Relaxed surfaces of HfTi2Ni9 (P63/mmc)

Miller indices refer to the conventional cell with roughly a = 5.1 Å, c = 12.5 Å. A slab's termination, or an adsorbate's site, needn't be the most stable one. Unless it was free, the lattice is the bulk crystal's, which may come from another functional.

A (0001) slab (2 Hf, 18 Ni and 4 Ti atoms), relaxed in r2SCAN with the first 8 atoms held:
24
Lattice="5.1093 0 0 -2.5546 4.4248 0 0 0 25.504" pbc="T T F"
Hf 0 0 11.745
Ni -1.223 2.244 11.745
Ni 1.223 2.244 11.745
Ni 0 4.362 11.745
Ti 2.555 1.475 13.759
Ni 0 1.494 13.882
Ni -1.261 3.678 13.882
Ni 1.261 3.678 13.882
Ti 0 2.95 7.61
Ni 1.298 0.749 7.659
Ni 3.811 0.749 7.659
Ni 2.555 2.926 7.659
Ni 0 1.499 9.621
Ni -1.256 3.675 9.621
Ni 1.256 3.675 9.621
Ti 2.555 1.475 9.654
Ni 1.282 0.74 15.876
Ni 3.827 0.74 15.876
Ni 2.555 2.945 15.876
Ti 0 2.95 15.995
Ni -1.269 2.217 17.92
Ni 1.269 2.217 17.92
Ni 0 4.415 17.92
Hf 0 0 18.048

A (0001) slab (2 Hf, 18 Ni and 4 Ti atoms), relaxed in r2SCAN:
24
Lattice="5.1093 0 0 -2.5546 4.4248 0 0 0 25.5325" pbc="T T F"
Ni 0 1.481 7.551
Ni -1.272 3.684 7.551
Ni 1.272 3.684 7.551
Ti 2.555 1.475 7.686
Hf 0 0 9.591
Ni -1.23 2.24 9.662
Ni 1.23 2.24 9.662
Ni 0 4.37 9.662
Ti 2.555 1.475 11.66
Ni 0 1.491 11.773
Ni -1.263 3.679 11.773
Ni 1.263 3.679 11.773
Ni 1.292 0.746 13.759
Ni 3.818 0.746 13.759
Ni 2.555 2.933 13.759
Ti 0 2.95 13.873
Hf 0 0 15.942
Ni 2.555 0.055 15.871
Ni 1.325 2.185 15.871
Ni 3.785 2.185 15.871
Ti 0 2.95 17.846
Ni 1.283 0.741 17.981
Ni 3.826 0.741 17.981
Ni 2.555 2.943 17.981

A (10-10) slab (6 Hf, 54 Ni and 12 Ti atoms), relaxed in r2SCAN:
72
Lattice="5.1093 0 0 0 12.5178 0 0 0 28.3373" pbc="T T F"
Ni 1.313 9.388 7.57
Ni 3.796 9.388 7.57
Ni 2.555 7.285 8.361
Ti 0 7.455 8.405
Ti 0 11.322 8.405
Ni 2.555 11.492 8.361
Ni 1.247 0.948 9.061
Ni 3.862 0.948 9.061
Ni 1.247 5.311 9.061
Ni 3.862 5.311 9.061
Ni 0 3.129 9.525
Hf 2.555 3.129 9.581
Hf 2.555 9.388 9.737
Ni 0 9.388 9.918
Ni 1.257 7.267 10.571
Ni 3.853 7.267 10.571
Ni 1.257 11.509 10.571
Ni 3.853 11.509 10.571
Ti 0 1.141 11.14
Ti 0 5.118 11.14
Ni 2.555 1.02 11.213
Ni 2.555 5.239 11.213
Ni 1.349 3.129 11.904
Ni 3.761 3.129 11.904
Ni 1.233 9.388 11.997
Ni 3.877 9.388 11.997
Ni 0 7.261 12.726
Ti 2.555 7.378 12.745
Ti 2.555 11.398 12.745
Ni 0 11.516 12.726
Ni 1.296 0.994 13.393
Ni 3.813 0.994 13.393
Ni 1.296 5.265 13.393
Ni 3.813 5.265 13.393
Ni 2.555 3.129 14.042
Hf 0 3.129 14.098
Hf 0 9.388 14.239
Ni 2.555 9.388 14.295
Ni 1.296 7.253 14.944
Ni 3.813 7.253 14.944
Ni 1.296 11.524 14.944
Ni 3.813 11.524 14.944
Ni 0 1.002 15.611
Ti 2.555 1.12 15.592
Ti 2.555 5.139 15.592
Ni 0 5.257 15.611
Ni 1.233 3.129 16.34
Ni 3.877 3.129 16.34
Ni 1.349 9.388 16.433
Ni 3.761 9.388 16.433
Ni 2.555 7.279 17.124
Ni 2.555 11.498 17.124
Ti 0 7.4 17.197
Ti 0 11.377 17.197
Ni 1.257 1.008 17.766
Ni 3.853 1.008 17.766
Ni 1.257 5.25 17.766
Ni 3.853 5.25 17.766
Ni 0 3.129 18.42
Hf 2.555 3.129 18.6
Ni 0 9.388 18.813
Hf 2.555 9.388 18.757
Ni 1.247 7.207 19.277
Ni 3.862 7.207 19.277
Ni 1.247 11.57 19.277
Ni 3.862 11.57 19.277
Ti 0 1.196 19.933
Ti 0 5.063 19.933
Ni 2.555 1.026 19.976
Ni 2.555 5.233 19.976
Ni 1.313 3.129 20.768
Ni 3.796 3.129 20.768

A (10-11) slab (6 Hf, 54 Ni and 12 Ti atoms), relaxed in r2SCAN:
72
Lattice="5.1093 0 0 2.5546 13.2768 0 0 0 26.7681" pbc="T T F"
Ni 3.845 10.586 7.673
Ni 6.374 10.586 7.673
Hf 2.555 1.435 8.07
Ni 3.792 8.119 8.124
Ni 6.427 8.119 8.124
Ni 5.109 1.626 8.232
Ni 2.555 5.855 8.234
Ni 1.256 3.724 8.259
Ni 3.853 3.724 8.259
Ti 5.109 5.982 8.312
Ti 2.555 12.339 8.853
Ni 5.109 12.283 8.854
Ti 5.109 9.733 9.537
Ni 2.555 9.883 9.581
Ni 1.342 0.728 10.218
Ni 3.767 0.728 10.218
Ti 5.109 2.914 10.22
Hf 2.555 7.392 10.2
Ni 2.555 2.95 10.263
Ni 1.264 5.115 10.306
Ni 3.845 5.115 10.306
Ni 5.109 7.331 10.363
Ni 3.844 11.523 10.922
Ni 6.374 11.523 10.922
Ni 3.841 9.136 11.689
Ni 6.377 9.136 11.689
Ni 2.555 0.034 12.245
Hf 5.109 0.008 12.306
Ni 1.297 2.263 12.341
Ni 3.813 2.263 12.341
Ni 5.109 4.39 12.345
Ni 3.877 6.65 12.339
Ni 6.341 6.65 12.339
Ti 2.555 4.487 12.39
Ni 2.555 10.775 13.036
Ti 5.109 10.888 13.048
Ti 2.555 8.293 13.72
Ni 5.109 8.405 13.732
Ti 2.555 1.416 14.378
Ni 5.109 1.514 14.423
Ni 1.297 3.64 14.427
Ni 3.813 3.64 14.427
Ni 3.787 12.53 14.429
Ni 6.432 12.53 14.429
Ni 2.555 5.87 14.523
Hf 5.109 5.896 14.462
Ni 3.822 10.045 15.079
Ni 6.396 10.045 15.079
Ni 3.82 7.658 15.846
Ni 6.399 7.658 15.846
Ni 2.555 11.849 16.405
Ni 1.264 0.789 16.462
Ni 3.845 0.789 16.462
Ni 2.555 2.954 16.505
Ti 5.109 2.989 16.549
Ni 1.342 5.176 16.55
Ni 3.767 5.176 16.55
Hf 5.109 11.788 16.568
Ni 5.109 9.297 17.187
Ti 2.555 9.447 17.231
Ti 5.109 6.842 17.915
Ni 2.555 6.898 17.914
Ni 2.555 0.049 18.534
Ni 1.256 2.179 18.51
Ni 3.853 2.179 18.51
Ni 5.109 4.278 18.536
Ti 2.555 13.198 18.456
Ni 3.872 11.061 18.644
Ni 6.346 11.061 18.644
Hf 2.555 4.469 18.698
Ni 3.819 8.594 19.096
Ni 6.399 8.594 19.096

A (10-12) slab (6 Hf, 54 Ni and 12 Ti atoms), relaxed in r2SCAN with the first 32 atoms held:
72
Lattice="5.1093 0 0 0 15.33 0 0 0 25.8505" pbc="T T F"
Ni 1.332 6.407 11.124
Ni 3.777 6.407 11.124
Ni 1.294 11.463 11.113
Ni 3.815 11.463 11.113
Ni 1.294 8.98 11.187
Ni 3.815 8.98 11.187
Ni 1.332 14.036 11.176
Ni 3.777 14.036 11.176
Ti 0 0.794 11.71
Ni 2.555 0.883 11.797
Ni 1.261 2.936 12.333
Ni 3.849 2.936 12.333
Ti 0 7.608 12.915
Ni 0 10.169 12.943
Ni 2.555 12.813 12.905
Ni 0 5.075 13.008
Hf 2.555 5.112 12.957
Ni 2.555 7.719 12.97
Ti 2.555 10.281 12.999
Hf 0 12.777 12.957
Ni 1.294 14.953 13.58
Ni 3.815 14.953 13.58
Ni 0 1.675 14.116
Ti 2.555 1.765 14.203
Ni 1.223 3.853 14.737
Ni 3.887 3.853 14.737
Ni 1.261 8.909 14.726
Ni 3.849 8.909 14.726
Ni 1.261 6.425 14.8
Ni 3.849 6.425 14.8
Ni 1.223 11.481 14.789
Ni 3.887 11.481 14.789
Ni 1.223 1.37 7.632
Ni 3.887 1.37 7.632
Ni 1.269 14.005 7.605
Ni 3.84 14.005 7.605
Ni 1.258 11.512 7.755
Ni 3.851 11.512 7.755
Ti 2.555 3.358 8.201
Ni 0 3.457 8.247
Ni 1.275 5.496 8.776
Ni 3.834 5.496 8.776
Hf 0 7.743 9.198
Hf 2.555 0.02 9.297
Ni 0 0.077 9.287
Ti 2.555 10.132 9.297
Ni 0 10.242 9.399
Ni 2.555 12.714 9.358
Ti 0 12.881 9.359
Ni 2.555 7.604 9.476
Ni 1.264 2.184 9.992
Ni 3.845 2.184 9.992
Ni 2.555 4.229 10.528
Ti 0 4.353 10.53
Ti 2.555 13.546 15.356
Ni 0 13.661 15.376
Ni 1.269 0.423 15.918
Ni 3.84 0.423 15.918
Ni 0 5.216 16.435
Ni 2.555 7.608 16.413
Ni 0 10.257 16.431
Ti 2.555 5.034 16.512
Ni 2.555 2.506 16.577
Ti 0 7.782 16.579
Hf 0 2.637 16.718
Hf 2.555 10.139 16.708
Ni 1.279 12.365 17.121
Ni 3.83 12.365 17.121
Ni 2.555 14.397 17.616
Ti 0 14.45 17.666
Ni 1.319 1.092 18.241
Ni 3.79 1.092 18.241
